Relaxed surfaces of PrCo2B2 (I4/mmm)

Miller indices refer to the conventional cell with roughly a = 3.6 Å, c = 10.0 Å. A slab's termination, or an adsorbate's site, needn't be the most stable one. Unless it was free, the lattice is the bulk crystal's, which may come from another functional.

A (001) slab with H added as an adsorbate (B8Co8HPr4), relaxed in RPBE with the first 13 atoms held:
21
Lattice="5.1078 0 0 0 5.1078 0 0 0 25.7489" pbc="T T F"
Pr 0 0 6.856
B 2.554 0 8.221
B 0 2.554 8.221
Co 1.296 1.296 9.073
Co 3.812 1.296 9.073
Co 1.296 3.812 9.073
Co 3.812 3.812 9.073
B 0 0 9.911
B 2.554 2.554 10.002
Pr 2.554 0 11.624
Pr 0 2.554 11.624
B 0 0 13.247
B 2.554 2.554 13.338
Co 1.251 1.264 14.183
Co 3.857 1.264 14.183
Co 1.251 3.844 14.183
Co 3.857 3.844 14.183
B 2.554 0 14.962
B 0 2.554 15.174
Pr 2.554 2.554 16.382
H 0 2.554 16.493

A (001) slab with N added as an adsorbate (B8Co8NPr4), relaxed in RPBE with the first 13 atoms held:
21
Lattice="5.1078 0 0 0 5.1078 0 0 0 25.7489" pbc="T T F"
Pr 0 0 6.856
B 2.554 0 8.221
B 0 2.554 8.221
Co 1.296 1.296 9.073
Co 3.812 1.296 9.073
Co 1.296 3.812 9.073
Co 3.812 3.812 9.073
B 0 0 9.911
B 2.554 2.554 10.002
Pr 2.554 0 11.624
Pr 0 2.554 11.624
B 0 0 13.247
B 2.554 2.554 13.338
Co 1.273 1.255 14.123
Co 3.834 1.255 14.123
Co 1.273 3.853 14.123
Co 3.834 3.853 14.123
B 0 2.554 14.815
B 2.554 0 15.302
Pr 2.554 2.554 16.496
N 2.554 0 16.691
